Relaxed structures from a DFT study of F at the Σ3 (111)[1-10] symmetric tilt grain boundary in fcc Cu

They can include metastable forms and reference structures, such as a clean host or a free molecule. Learned potentials proposed many of the starting structures, and made any amorphous part.

A periodic cell (143 Cu and 1 F atoms), relaxed in r2SCAN with the first 12 atoms held:
144
Lattice="7.5851 -4.3793 0 7.5851 4.3793 0 0 0 24.7719" pbc="T T T"
Cu 5.057 -2.19 0
Cu 7.585 -2.19 0
Cu 10.113 -2.19 0
Cu 1.264 0 0
Cu 3.793 0 0
Cu 6.321 0 0
Cu 8.849 0 0
Cu 11.378 0 0
Cu 13.906 0 0
Cu 5.057 2.19 0
Cu 7.585 2.19 0
Cu 10.113 2.19 0
Cu 6.315 -2.916 2.066
Cu 8.843 -2.916 2.067
Cu 2.523 -0.727 2.068
Cu 5.05 -0.727 2.067
Cu 7.579 -0.726 2.067
Cu 10.108 -0.726 2.067
Cu 12.636 -0.727 2.067
Cu 3.787 1.463 2.066
Cu 6.315 1.463 2.067
Cu 8.843 1.463 2.066
Cu 11.372 1.463 2.067
Cu 7.579 3.652 2.068
Cu 7.575 -3.644 4.129
Cu 3.783 -1.454 4.13
Cu 6.31 -1.454 4.127
Cu 8.839 -1.454 4.128
Cu 11.368 -1.455 4.128
Cu 2.518 0.735 4.13
Cu 5.046 0.736 4.128
Cu 7.575 0.736 4.129
Cu 10.103 0.735 4.129
Cu 12.632 0.736 4.128
Cu 6.31 2.925 4.131
Cu 8.839 2.925 4.13
Cu 5.044 -2.183 6.192
Cu 7.571 -2.181 6.191
Cu 10.098 -2.181 6.192
Cu 1.25 0.008 6.195
Cu 3.778 0.007 6.193
Cu 6.306 0.007 6.187
Cu 8.835 0.008 6.19
Cu 11.365 0.008 6.188
Cu 13.892 0.007 6.193
Cu 5.041 2.197 6.192
Cu 7.57 2.198 6.194
Cu 10.101 2.198 6.193
Cu 3.775 1.473 8.249
Cu 8.831 1.467 8.249
Cu 6.299 -2.906 8.25
Cu 8.829 -2.904 8.258
Cu 2.509 -0.723 8.259
Cu 5.038 -0.722 8.255
Cu 7.564 -0.713 8.252
Cu 10.095 -0.715 8.252
Cu 12.622 -0.721 8.255
Cu 6.298 1.469 8.256
Cu 11.363 1.468 8.256
Cu 7.566 3.657 8.259
Cu 7.537 -3.633 10.289
Cu 3.767 -1.448 10.323
Cu 6.303 -1.446 10.315
Cu 8.826 -1.433 10.31
Cu 11.352 -1.446 10.316
Cu 2.529 0.748 10.283
Cu 5.031 0.74 10.318
Cu 7.559 0.749 10.32
Cu 10.095 0.75 10.319
Cu 12.623 0.741 10.319
Cu 6.303 2.933 10.325
Cu 8.826 2.913 10.311
F 1.282 0.352 12.173
Cu 5.021 -2.182 12.388
Cu 7.526 -2.146 12.396
Cu 10.119 -2.14 12.398
Cu 3.798 0.007 12.396
Cu 6.295 0.01 12.389
Cu 8.821 0.015 12.386
Cu 11.349 0.011 12.39
Cu 13.853 0.01 12.393
Cu 5.04 2.2 12.387
Cu 7.56 2.196 12.391
Cu 10.087 2.194 12.392
Cu 6.307 2.937 14.45
Cu 8.827 2.936 14.449
Cu 7.554 -3.637 14.473
Cu 3.761 -1.443 14.451
Cu 6.3 -1.448 14.464
Cu 8.825 -1.446 14.458
Cu 11.354 -1.448 14.463
Cu 2.514 0.743 14.476
Cu 5.03 0.743 14.46
Cu 7.564 0.75 14.457
Cu 10.091 0.749 14.458
Cu 12.624 0.744 14.46
Cu 6.3 -2.905 16.528
Cu 8.83 -2.904 16.515
Cu 2.509 -0.72 16.513
Cu 5.038 -0.721 16.519
Cu 7.566 -0.712 16.522
Cu 10.095 -0.713 16.521
Cu 12.623 -0.72 16.52
Cu 3.777 1.474 16.528
Cu 6.299 1.471 16.517
Cu 8.831 1.47 16.522
Cu 11.364 1.471 16.518
Cu 7.567 3.659 16.513
Cu 5.042 -2.181 18.585
Cu 7.572 -2.18 18.581
Cu 10.098 -2.179 18.58
Cu 1.251 0.009 18.577
Cu 3.778 0.008 18.579
Cu 6.305 0.009 18.585
Cu 8.835 0.01 18.584
Cu 11.364 0.01 18.585
Cu 13.893 0.008 18.58
Cu 5.043 2.199 18.584
Cu 7.57 2.199 18.577
Cu 10.101 2.199 18.578
Cu 7.575 -3.642 20.642
Cu 3.781 -1.453 20.644
Cu 6.31 -1.453 20.645
Cu 8.838 -1.453 20.645
Cu 11.366 -1.453 20.645
Cu 2.518 0.737 20.643
Cu 5.045 0.737 20.646
Cu 7.574 0.738 20.644
Cu 10.102 0.737 20.644
Cu 12.632 0.737 20.645
Cu 6.311 2.927 20.643
Cu 8.839 2.926 20.642
Cu 6.315 -2.915 22.705
Cu 8.843 -2.916 22.705
Cu 2.522 -0.726 22.706
Cu 5.05 -0.726 22.706
Cu 7.579 -0.725 22.705
Cu 10.107 -0.726 22.706
Cu 12.636 -0.726 22.705
Cu 3.786 1.464 22.707
Cu 6.315 1.464 22.705
Cu 8.843 1.464 22.706
Cu 11.371 1.464 22.705
Cu 7.579 3.654 22.704

A periodic cell (143 Cu and 1 F atoms), relaxed in r2SCAN with the first 12 atoms held:
144
Lattice="7.5851 -4.3793 0 7.5851 4.3793 0 0 0 24.7719" pbc="T T T"
Cu 5.057 -2.19 0
Cu 7.585 -2.19 0
Cu 10.113 -2.19 0
Cu 1.264 0 0
Cu 3.793 0 0
Cu 6.321 0 0
Cu 8.849 0 0
Cu 11.378 0 0
Cu 13.906 0 0
Cu 5.057 2.19 0
Cu 7.585 2.19 0
Cu 10.113 2.19 0
Cu 6.318 -2.916 2.066
Cu 8.846 -2.916 2.069
Cu 2.525 -0.727 2.069
Cu 5.052 -0.726 2.068
Cu 7.581 -0.727 2.066
Cu 10.11 -0.727 2.067
Cu 12.637 -0.727 2.067
Cu 3.789 1.463 2.069
Cu 6.316 1.462 2.066
Cu 8.845 1.464 2.067
Cu 11.374 1.464 2.066
Cu 7.582 3.653 2.067
Cu 7.577 -3.644 4.13
Cu 3.785 -1.453 4.132
Cu 6.313 -1.453 4.125
Cu 8.842 -1.453 4.13
Cu 11.369 -1.452 4.132
Cu 2.521 0.736 4.133
Cu 5.049 0.735 4.132
Cu 7.577 0.735 4.124
Cu 10.106 0.736 4.125
Cu 12.635 0.738 4.124
Cu 6.313 2.926 4.125
Cu 8.84 2.926 4.132
Cu 5.047 -2.179 6.193
Cu 7.568 -2.177 6.183
Cu 10.103 -2.177 6.195
Cu 1.25 0.006 6.195
Cu 3.779 0.01 6.199
Cu 6.309 0.007 6.193
Cu 8.837 0.014 6.19
Cu 11.365 0.016 6.19
Cu 13.89 0.007 6.19
Cu 5.046 2.202 6.186
Cu 7.567 2.197 6.19
Cu 10.1 2.196 6.186
Cu 8.828 -2.904 8.225
Cu 6.308 -2.907 8.25
Cu 2.514 -0.72 8.252
Cu 5.033 -0.713 8.262
Cu 7.57 -0.721 8.251
Cu 10.1 -0.72 8.256
Cu 12.622 -0.719 8.252
Cu 3.78 1.472 8.252
Cu 6.298 1.468 8.255
Cu 8.833 1.476 8.252
Cu 11.361 1.48 8.255
Cu 7.572 3.66 8.255
Cu 7.521 -3.64 10.31
Cu 3.776 -1.446 10.318
Cu 6.298 -1.442 10.321
Cu 8.813 -1.405 10.311
Cu 11.38 -1.428 10.314
Cu 5.039 0.743 10.318
Cu 7.567 0.739 10.318
Cu 10.104 0.746 10.319
Cu 12.628 0.746 10.318
Cu 6.305 2.925 10.319
Cu 8.826 2.906 10.313
F 2.198 0.915 10.541
Cu 5.025 -2.172 12.388
Cu 7.546 -2.164 12.401
Cu 10.102 -2.152 12.426
Cu 1.229 -0.003 12.427
Cu 3.79 0.005 12.404
Cu 6.293 0.024 12.388
Cu 8.822 0.013 12.389
Cu 11.357 0.013 12.387
Cu 13.884 0.022 12.389
Cu 5.035 2.204 12.385
Cu 7.567 2.206 12.387
Cu 10.094 2.207 12.385
Cu 7.567 -3.631 14.459
Cu 3.771 -1.448 14.459
Cu 6.297 -1.442 14.465
Cu 8.827 -1.448 14.459
Cu 11.366 -1.446 14.46
Cu 2.513 0.743 14.452
Cu 5.039 0.748 14.459
Cu 7.565 0.743 14.455
Cu 10.095 0.741 14.457
Cu 12.623 0.746 14.455
Cu 6.305 2.935 14.457
Cu 8.834 2.929 14.459
Cu 6.309 -2.909 16.52
Cu 8.838 -2.91 16.52
Cu 2.515 -0.718 16.521
Cu 5.041 -0.718 16.52
Cu 7.573 -0.72 16.52
Cu 10.101 -0.72 16.518
Cu 12.628 -0.718 16.518
Cu 3.778 1.47 16.521
Cu 6.307 1.47 16.519
Cu 8.834 1.471 16.518
Cu 11.364 1.472 16.519
Cu 7.573 3.66 16.518
Cu 5.046 -2.18 18.58
Cu 7.574 -2.18 18.583
Cu 10.102 -2.18 18.584
Cu 1.253 0.009 18.583
Cu 3.781 0.009 18.584
Cu 6.31 0.008 18.58
Cu 8.839 0.01 18.581
Cu 11.365 0.01 18.581
Cu 13.894 0.008 18.581
Cu 5.046 2.199 18.582
Cu 7.573 2.2 18.581
Cu 10.102 2.198 18.582
Cu 7.575 -3.642 20.643
Cu 3.783 -1.453 20.645
Cu 6.311 -1.452 20.645
Cu 8.839 -1.452 20.643
Cu 11.369 -1.452 20.644
Cu 2.519 0.737 20.646
Cu 5.048 0.738 20.645
Cu 7.576 0.738 20.642
Cu 10.104 0.737 20.645
Cu 12.632 0.737 20.642
Cu 6.312 2.927 20.645
Cu 8.839 2.926 20.644
Cu 6.315 -2.916 22.705
Cu 8.843 -2.915 22.705
Cu 2.524 -0.726 22.706
Cu 5.051 -0.726 22.706
Cu 7.58 -0.725 22.705
Cu 10.108 -0.726 22.705
Cu 12.636 -0.725 22.705
Cu 3.788 1.464 22.706
Cu 6.317 1.464 22.706
Cu 8.843 1.464 22.705
Cu 11.372 1.463 22.706
Cu 7.58 3.654 22.705

A slab (144 Cu and 1 F atoms), relaxed in r2SCAN with the first 12 atoms held:
145
Lattice="7.5851 -4.3793 0 7.5851 4.3793 0 0 0 35.64" pbc="T T F"
Cu 5.057 -2.19 18.85
Cu 7.586 -2.19 18.85
Cu 10.114 -2.19 18.85
Cu 1.265 0 18.85
Cu 3.793 0 18.85
Cu 6.322 0 18.85
Cu 8.85 0 18.85
Cu 11.378 0 18.85
Cu 13.907 0 18.85
Cu 5.057 2.189 18.85
Cu 7.586 2.189 18.85
Cu 10.114 2.189 18.85
Cu 5.044 -2.204 6.48
Cu 7.573 -2.204 6.479
Cu 10.101 -2.204 6.479
Cu 1.252 -0.015 6.479
Cu 3.78 -0.014 6.479
Cu 6.308 -0.015 6.48
Cu 8.837 -0.014 6.48
Cu 11.365 -0.014 6.48
Cu 13.893 -0.015 6.479
Cu 5.044 2.175 6.48
Cu 7.573 2.175 6.48
Cu 10.101 2.175 6.479
Cu 7.572 -3.662 8.521
Cu 3.78 -1.472 8.521
Cu 6.308 -1.472 8.522
Cu 8.836 -1.472 8.521
Cu 11.364 -1.472 8.522
Cu 2.515 0.717 8.521
Cu 5.044 0.717 8.522
Cu 7.572 0.717 8.522
Cu 10.1 0.717 8.522
Cu 12.629 0.717 8.522
Cu 6.308 2.907 8.521
Cu 8.836 2.907 8.521
Cu 6.313 -2.932 10.581
Cu 8.841 -2.932 10.581
Cu 2.52 -0.742 10.581
Cu 5.048 -0.743 10.581
Cu 7.577 -0.743 10.581
Cu 10.105 -0.743 10.581
Cu 12.634 -0.743 10.581
Cu 3.784 1.447 10.581
Cu 6.312 1.447 10.581
Cu 8.841 1.447 10.581
Cu 11.369 1.447 10.581
Cu 7.577 3.637 10.581
Cu 5.049 -2.199 12.647
Cu 7.578 -2.2 12.647
Cu 10.106 -2.2 12.647
Cu 1.257 -0.01 12.648
Cu 3.785 -0.01 12.647
Cu 6.314 -0.01 12.646
Cu 8.842 -0.01 12.647
Cu 11.37 -0.01 12.646
Cu 13.899 -0.01 12.647
Cu 5.05 2.18 12.647
Cu 7.578 2.18 12.647
Cu 10.106 2.18 12.647
Cu 7.578 -3.655 14.715
Cu 3.785 -1.465 14.714
Cu 6.314 -1.465 14.714
Cu 8.843 -1.466 14.714
Cu 11.371 -1.465 14.713
Cu 2.522 0.724 14.715
Cu 5.051 0.724 14.713
Cu 7.578 0.724 14.713
Cu 10.107 0.724 14.713
Cu 12.635 0.724 14.713
Cu 6.314 2.914 14.714
Cu 8.843 2.913 14.715
Cu 6.316 -2.922 16.779
Cu 8.845 -2.922 16.78
Cu 2.524 -0.732 16.78
Cu 5.052 -0.732 16.779
Cu 7.581 -0.733 16.779
Cu 10.11 -0.733 16.779
Cu 12.638 -0.732 16.779
Cu 3.789 1.457 16.779
Cu 6.317 1.457 16.779
Cu 8.845 1.457 16.779
Cu 11.373 1.457 16.779
Cu 7.581 3.647 16.78
Cu 6.325 -2.915 20.921
Cu 8.854 -2.914 20.922
Cu 2.534 -0.726 20.922
Cu 5.061 -0.725 20.919
Cu 7.589 -0.726 20.92
Cu 10.119 -0.726 20.921
Cu 12.646 -0.725 20.92
Cu 3.797 1.464 20.922
Cu 6.326 1.464 20.921
Cu 8.854 1.464 20.922
Cu 11.381 1.464 20.92
Cu 7.588 3.653 20.922
Cu 7.593 -3.642 22.985
Cu 3.804 -1.454 22.989
Cu 6.329 -1.452 22.985
Cu 11.385 -1.452 22.986
Cu 8.857 -1.448 22.989
Cu 2.535 0.737 22.986
Cu 5.064 0.738 22.986
Cu 7.592 0.738 22.986
Cu 10.121 0.739 22.986
Cu 12.65 0.738 22.986
Cu 6.325 2.926 22.989
Cu 8.857 2.929 22.986
Cu 6.33 0.012 25.047
Cu 11.387 0.011 25.047
Cu 5.075 -2.183 25.059
Cu 7.598 -2.18 25.051
Cu 10.119 -2.181 25.051
Cu 1.273 0.012 25.057
Cu 3.797 0.01 25.05
Cu 8.858 0.023 25.058
Cu 13.919 0.01 25.05
Cu 5.057 2.196 25.058
Cu 7.595 2.206 25.05
Cu 10.122 2.206 25.05
Cu 6.347 -2.914 27.13
Cu 8.859 -2.912 27.133
Cu 2.531 -0.71 27.133
Cu 5.065 -0.713 27.094
Cu 7.594 -0.716 27.095
Cu 10.124 -0.715 27.095
Cu 12.652 -0.713 27.095
Cu 3.785 1.466 27.131
Cu 6.332 1.475 27.095
Cu 8.858 1.494 27.131
Cu 11.385 1.475 27.095
Cu 7.602 3.669 27.133
Cu 3.839 -1.463 29.123
Cu 6.331 -1.428 29.143
Cu 8.862 -1.405 29.123
Cu 11.392 -1.428 29.144
Cu 5.083 0.74 29.143
Cu 7.585 0.736 29.144
Cu 10.138 0.737 29.143
Cu 12.64 0.74 29.143
Cu 6.3 2.916 29.123
Cu 7.534 -3.597 29.199
Cu 2.604 0.783 29.199
Cu 8.861 2.862 29.198
F 1.277 0.016 30.566

A slab (144 Cu and 1 F atoms), relaxed in r2SCAN with the first 12 atoms held:
145
Lattice="7.5851 -4.3793 0 7.5851 4.3793 0 0 0 35.64" pbc="T T F"
Cu 5.057 -2.19 18.85
Cu 7.586 -2.19 18.85
Cu 10.114 -2.19 18.85
Cu 1.265 0 18.85
Cu 3.793 0 18.85
Cu 6.322 0 18.85
Cu 8.85 0 18.85
Cu 11.378 0 18.85
Cu 13.907 0 18.85
Cu 5.057 2.189 18.85
Cu 7.586 2.189 18.85
Cu 10.114 2.189 18.85
Cu 5.056 -2.192 6.48
Cu 7.585 -2.192 6.479
Cu 10.113 -2.192 6.479
Cu 1.263 -0.002 6.479
Cu 3.792 -0.002 6.48
Cu 6.32 -0.002 6.48
Cu 8.848 -0.002 6.48
Cu 11.377 -0.002 6.48
Cu 13.905 -0.002 6.48
Cu 5.056 2.187 6.48
Cu 7.584 2.187 6.48
Cu 10.113 2.187 6.48
Cu 7.583 -3.651 8.521
Cu 3.79 -1.461 8.522
Cu 6.319 -1.461 8.522
Cu 8.847 -1.461 8.521
Cu 11.375 -1.461 8.522
Cu 2.526 0.729 8.521
Cu 5.055 0.729 8.522
Cu 7.583 0.729 8.522
Cu 10.111 0.729 8.522
Cu 12.64 0.729 8.522
Cu 6.319 2.918 8.522
Cu 8.847 2.918 8.522
Cu 6.322 -2.922 10.581
Cu 8.85 -2.922 10.581
Cu 2.529 -0.733 10.581
Cu 5.058 -0.733 10.581
Cu 7.586 -0.733 10.581
Cu 10.115 -0.733 10.582
Cu 12.643 -0.733 10.581
Cu 3.794 1.457 10.581
Cu 6.322 1.457 10.582
Cu 8.85 1.457 10.581
Cu 11.379 1.457 10.582
Cu 7.586 3.647 10.582
Cu 5.057 -2.191 12.647
Cu 7.586 -2.192 12.647
Cu 10.113 -2.192 12.647
Cu 1.264 -0.002 12.647
Cu 3.793 -0.002 12.647
Cu 6.321 -0.002 12.647
Cu 8.85 -0.002 12.647
Cu 11.378 -0.002 12.647
Cu 13.906 -0.002 12.647
Cu 5.057 2.188 12.647
Cu 7.585 2.188 12.647
Cu 10.113 2.188 12.647
Cu 7.584 -3.65 14.715
Cu 3.791 -1.461 14.714
Cu 6.32 -1.46 14.714
Cu 8.848 -1.46 14.715
Cu 11.376 -1.46 14.714
Cu 2.527 0.729 14.715
Cu 5.056 0.73 14.714
Cu 7.584 0.73 14.714
Cu 10.112 0.729 14.714
Cu 12.64 0.729 14.714
Cu 6.32 2.919 14.714
Cu 8.848 2.919 14.714
Cu 6.319 -2.919 16.78
Cu 8.848 -2.919 16.78
Cu 2.527 -0.73 16.779
Cu 5.055 -0.729 16.778
Cu 7.583 -0.729 16.78
Cu 10.112 -0.729 16.78
Cu 12.641 -0.73 16.779
Cu 3.791 1.46 16.779
Cu 6.319 1.46 16.78
Cu 8.848 1.46 16.778
Cu 11.376 1.46 16.78
Cu 7.584 3.65 16.78
Cu 6.321 -2.92 20.921
Cu 8.85 -2.92 20.921
Cu 2.53 -0.731 20.921
Cu 5.058 -0.73 20.92
Cu 7.586 -0.729 20.921
Cu 10.115 -0.73 20.922
Cu 12.643 -0.73 20.921
Cu 3.794 1.459 20.922
Cu 6.322 1.46 20.92
Cu 8.851 1.46 20.921
Cu 11.379 1.459 20.92
Cu 7.586 3.649 20.922
Cu 7.587 -3.65 22.988
Cu 3.797 -1.461 22.987
Cu 6.323 -1.461 22.986
Cu 8.851 -1.46 22.988
Cu 11.378 -1.461 22.986
Cu 2.53 0.73 22.987
Cu 5.06 0.728 22.987
Cu 7.587 0.732 22.987
Cu 10.115 0.732 22.987
Cu 12.641 0.728 22.987
Cu 6.32 2.918 22.987
Cu 8.851 2.921 22.986
Cu 5.064 -2.195 25.052
Cu 7.589 -2.191 25.058
Cu 10.111 -2.191 25.057
Cu 1.265 0.004 25.057
Cu 3.794 -0.001 25.051
Cu 6.33 -0.003 25.052
Cu 8.85 0.001 25.051
Cu 11.371 -0.003 25.052
Cu 13.906 0 25.051
Cu 5.051 2.185 25.052
Cu 7.585 2.198 25.052
Cu 10.115 2.198 25.052
Cu 6.333 -2.925 27.126
Cu 8.849 -2.918 27.143
Cu 2.527 -0.714 27.126
Cu 5.06 -0.731 27.092
Cu 7.596 -0.736 27.126
Cu 10.101 -0.735 27.126
Cu 12.637 -0.731 27.093
Cu 3.78 1.454 27.126
Cu 6.32 1.461 27.093
Cu 8.849 1.466 27.093
Cu 11.377 1.461 27.093
Cu 7.584 3.665 27.126
Cu 3.799 -1.47 29.141
Cu 6.292 -1.442 29.129
Cu 11.408 -1.442 29.129
Cu 5.07 0.731 29.141
Cu 7.58 0.741 29.141
Cu 10.121 0.741 29.141
Cu 12.631 0.731 29.141
Cu 6.316 2.909 29.141
Cu 8.851 2.886 29.129
Cu 7.538 -3.677 29.204
Cu 8.851 -1.404 29.205
Cu 2.577 0.703 29.203
F 8.848 -2.918 30.608

A slab (143 Cu and 1 F atoms), relaxed in r2SCAN with the first 12 atoms held:
144
Lattice="7.5851 -4.3793 0 7.5851 4.3793 0 0 0 35.64" pbc="T T F"
Cu 5.057 -2.19 18.85
Cu 7.586 -2.19 18.85
Cu 10.114 -2.19 18.85
Cu 1.265 0 18.85
Cu 3.793 0 18.85
Cu 6.322 0 18.85
Cu 8.85 0 18.85
Cu 11.378 0 18.85
Cu 13.907 0 18.85
Cu 5.057 2.189 18.85
Cu 7.586 2.189 18.85
Cu 10.114 2.189 18.85
Cu 5.054 -2.189 6.479
Cu 7.583 -2.19 6.478
Cu 10.111 -2.189 6.477
Cu 1.262 0 6.478
Cu 3.79 0 6.478
Cu 6.318 0 6.479
Cu 8.847 0 6.478
Cu 11.375 0 6.479
Cu 13.903 0 6.479
Cu 5.054 2.19 6.478
Cu 7.582 2.19 6.479
Cu 10.111 2.19 6.479
Cu 7.581 -3.648 8.52
Cu 3.789 -1.458 8.521
Cu 6.317 -1.459 8.521
Cu 8.846 -1.459 8.52
Cu 11.374 -1.458 8.52
Cu 2.525 0.731 8.52
Cu 5.053 0.731 8.52
Cu 7.582 0.731 8.521
Cu 10.11 0.731 8.521
Cu 12.638 0.731 8.521
Cu 6.317 2.921 8.521
Cu 8.845 2.921 8.521
Cu 6.321 -2.92 10.58
Cu 8.849 -2.92 10.58
Cu 2.528 -0.731 10.58
Cu 5.057 -0.731 10.58
Cu 7.585 -0.73 10.58
Cu 10.114 -0.731 10.58
Cu 12.642 -0.731 10.58
Cu 3.793 1.459 10.58
Cu 6.321 1.459 10.581
Cu 8.85 1.459 10.581
Cu 11.377 1.459 10.58
Cu 7.585 3.649 10.581
Cu 5.056 -2.19 12.646
Cu 7.585 -2.19 12.647
Cu 10.113 -2.19 12.646
Cu 1.264 0 12.647
Cu 3.792 0 12.647
Cu 6.321 0 12.647
Cu 8.849 -0.001 12.647
Cu 11.377 -0.001 12.646
Cu 13.906 0 12.647
Cu 5.056 2.189 12.646
Cu 7.585 2.189 12.646
Cu 10.113 2.189 12.646
Cu 7.583 -3.649 14.713
Cu 3.79 -1.459 14.713
Cu 6.318 -1.459 14.713
Cu 8.848 -1.459 14.714
Cu 11.376 -1.459 14.714
Cu 2.526 0.731 14.714
Cu 5.055 0.731 14.713
Cu 7.583 0.731 14.713
Cu 10.112 0.73 14.713
Cu 12.64 0.731 14.713
Cu 6.319 2.921 14.713
Cu 8.847 2.92 14.713
Cu 6.319 -2.919 16.779
Cu 8.848 -2.919 16.78
Cu 2.527 -0.73 16.779
Cu 5.055 -0.729 16.779
Cu 7.583 -0.729 16.778
Cu 10.112 -0.729 16.78
Cu 12.641 -0.729 16.779
Cu 3.791 1.46 16.78
Cu 6.319 1.461 16.779
Cu 8.848 1.461 16.779
Cu 11.377 1.46 16.779
Cu 7.584 3.65 16.779
Cu 6.322 -2.92 20.919
Cu 8.849 -2.92 20.924
Cu 2.529 -0.73 20.924
Cu 5.057 -0.73 20.92
Cu 7.587 -0.73 20.922
Cu 10.115 -0.729 20.921
Cu 12.642 -0.731 20.923
Cu 3.795 1.459 20.924
Cu 6.322 1.46 20.919
Cu 8.85 1.461 20.921
Cu 11.379 1.46 20.92
Cu 7.587 3.65 20.921
Cu 7.581 -3.651 22.991
Cu 3.795 -1.457 22.987
Cu 6.322 -1.461 22.983
Cu 8.851 -1.46 22.988
Cu 11.377 -1.46 22.989
Cu 2.529 0.732 22.989
Cu 5.062 0.728 22.991
Cu 7.586 0.73 22.985
Cu 10.114 0.732 22.984
Cu 12.642 0.731 22.985
Cu 6.321 2.918 22.983
Cu 8.848 2.922 22.988
Cu 5.058 -2.187 25.048
Cu 7.588 -2.189 25.049
Cu 5.051 2.191 25.049
Cu 7.582 2.193 25.048
Cu 10.113 2.2 25.047
Cu 10.112 -2.187 25.064
Cu 1.263 0.007 25.051
Cu 3.791 0.007 25.052
Cu 6.332 -0.006 25.06
Cu 8.853 0.003 25.052
Cu 11.371 0.001 25.051
Cu 13.892 -0.007 25.059
Cu 6.322 -2.912 27.088
Cu 8.863 -2.923 27.141
Cu 2.526 -0.694 27.133
Cu 5.044 -0.717 27.094
Cu 7.61 -0.741 27.137
Cu 10.111 -0.742 27.135
Cu 12.613 -0.741 27.138
Cu 3.774 1.456 27.142
Cu 6.315 1.467 27.088
Cu 8.849 1.466 27.088
Cu 11.373 1.466 27.088
Cu 7.592 3.662 27.095
Cu 7.535 -3.658 29.106
Cu 3.808 -1.459 29.106
Cu 6.307 -1.456 29.139
Cu 5.105 0.721 29.106
Cu 7.588 0.748 29.142
Cu 12.638 0.749 29.142
Cu 10.113 0.789 29.11
Cu 6.333 2.923 29.14
Cu 8.832 2.919 29.107
Cu 8.791 -1.445 29.204
Cu 11.434 -1.445 29.204
F 10.112 -2.039 30.489

A slab (143 Cu and 1 F atoms), relaxed in r2SCAN with the first 12 atoms held:
144
Lattice="7.5851 -4.3793 0 7.5851 4.3793 0 0 0 35.64" pbc="T T F"
Cu 5.057 -2.19 18.85
Cu 7.586 -2.19 18.85
Cu 10.114 -2.19 18.85
Cu 1.265 0 18.85
Cu 3.793 0 18.85
Cu 6.322 0 18.85
Cu 8.85 0 18.85
Cu 11.378 0 18.85
Cu 13.907 0 18.85
Cu 5.057 2.189 18.85
Cu 7.586 2.189 18.85
Cu 10.114 2.189 18.85
Cu 5.053 -2.191 6.481
Cu 7.582 -2.191 6.481
Cu 10.11 -2.191 6.481
Cu 1.261 -0.001 6.481
Cu 3.789 -0.001 6.481
Cu 6.318 -0.001 6.481
Cu 8.846 -0.001 6.481
Cu 11.374 -0.001 6.482
Cu 13.903 -0.001 6.481
Cu 5.053 2.188 6.481
Cu 7.582 2.189 6.482
Cu 10.11 2.189 6.481
Cu 7.581 -3.65 8.523
Cu 3.788 -1.46 8.523
Cu 6.317 -1.46 8.523
Cu 8.845 -1.46 8.523
Cu 11.373 -1.46 8.523
Cu 2.524 0.73 8.523
Cu 5.053 0.73 8.523
Cu 7.581 0.73 8.523
Cu 10.109 0.73 8.523
Cu 12.638 0.73 8.523
Cu 6.317 2.919 8.523
Cu 8.845 2.919 8.523
Cu 6.321 -2.922 10.582
Cu 8.849 -2.922 10.582
Cu 2.528 -0.732 10.582
Cu 5.056 -0.732 10.582
Cu 7.585 -0.732 10.582
Cu 10.113 -0.732 10.583
Cu 12.642 -0.732 10.582
Cu 3.792 1.458 10.582
Cu 6.321 1.458 10.583
Cu 8.849 1.458 10.582
Cu 11.377 1.458 10.583
Cu 7.585 3.647 10.583
Cu 5.056 -2.191 12.648
Cu 7.585 -2.191 12.648
Cu 10.113 -2.191 12.648
Cu 1.264 -0.001 12.648
Cu 3.792 -0.002 12.649
Cu 6.32 -0.002 12.648
Cu 8.849 -0.002 12.648
Cu 11.377 -0.002 12.648
Cu 13.905 -0.002 12.648
Cu 5.056 2.188 12.648
Cu 7.585 2.188 12.648
Cu 10.113 2.188 12.648
Cu 7.583 -3.65 14.715
Cu 3.79 -1.46 14.715
Cu 6.319 -1.46 14.715
Cu 8.848 -1.46 14.715
Cu 11.376 -1.46 14.714
Cu 2.526 0.73 14.715
Cu 5.055 0.73 14.714
Cu 7.583 0.73 14.714
Cu 10.111 0.73 14.714
Cu 12.64 0.729 14.714
Cu 6.319 2.919 14.714
Cu 8.847 2.92 14.714
Cu 6.319 -2.919 16.78
Cu 8.848 -2.919 16.78
Cu 2.527 -0.73 16.78
Cu 5.055 -0.729 16.778
Cu 7.584 -0.73 16.78
Cu 10.112 -0.73 16.78
Cu 12.641 -0.73 16.779
Cu 3.791 1.46 16.78
Cu 6.32 1.46 16.78
Cu 8.848 1.46 16.779
Cu 11.376 1.46 16.78
Cu 7.584 3.649 16.78
Cu 6.322 -2.922 20.92
Cu 8.851 -2.921 20.923
Cu 2.53 -0.731 20.923
Cu 5.058 -0.731 20.921
Cu 7.588 -0.73 20.92
Cu 10.115 -0.731 20.921
Cu 12.643 -0.732 20.922
Cu 3.794 1.458 20.923
Cu 6.322 1.458 20.918
Cu 8.851 1.46 20.922
Cu 11.379 1.46 20.918
Cu 7.586 3.648 20.921
Cu 7.587 -3.652 22.988
Cu 3.797 -1.461 22.988
Cu 6.325 -1.463 22.981
Cu 8.851 -1.461 22.988
Cu 11.377 -1.462 22.988
Cu 2.53 0.728 22.992
Cu 5.059 0.726 22.988
Cu 7.587 0.73 22.984
Cu 10.117 0.731 22.982
Cu 12.642 0.727 22.984
Cu 6.321 2.915 22.982
Cu 8.85 2.92 22.988
Cu 5.066 -2.195 25.049
Cu 6.329 -0.007 25.049
Cu 8.851 0.004 25.046
Cu 13.903 -0.006 25.046
Cu 5.051 2.185 25.046
Cu 10.114 2.196 25.047
Cu 7.588 -2.193 25.052
Cu 10.111 -2.191 25.06
Cu 1.263 0.001 25.06
Cu 3.792 -0.001 25.057
Cu 11.37 -0.003 25.052
Cu 7.582 2.196 25.052
Cu 6.341 -2.931 27.119
Cu 8.861 -2.928 27.139
Cu 2.524 -0.703 27.14
Cu 5.049 -0.727 27.094
Cu 7.604 -0.744 27.119
Cu 10.1 -0.746 27.127
Cu 12.637 -0.737 27.09
Cu 3.766 1.448 27.14
Cu 6.317 1.457 27.083
Cu 8.851 1.466 27.09
Cu 11.377 1.462 27.084
Cu 7.591 3.667 27.127
Cu 3.803 -1.485 29.106
Cu 6.288 -1.442 29.116
Cu 11.422 -1.437 29.114
Cu 5.082 0.731 29.106
Cu 7.588 0.729 29.135
Cu 10.126 0.734 29.133
Cu 12.643 0.725 29.135
Cu 6.322 2.904 29.133
Cu 8.85 2.867 29.115
Cu 7.57 -3.7 29.198
Cu 8.884 -1.424 29.197
F 8.649 -2.805 30.538
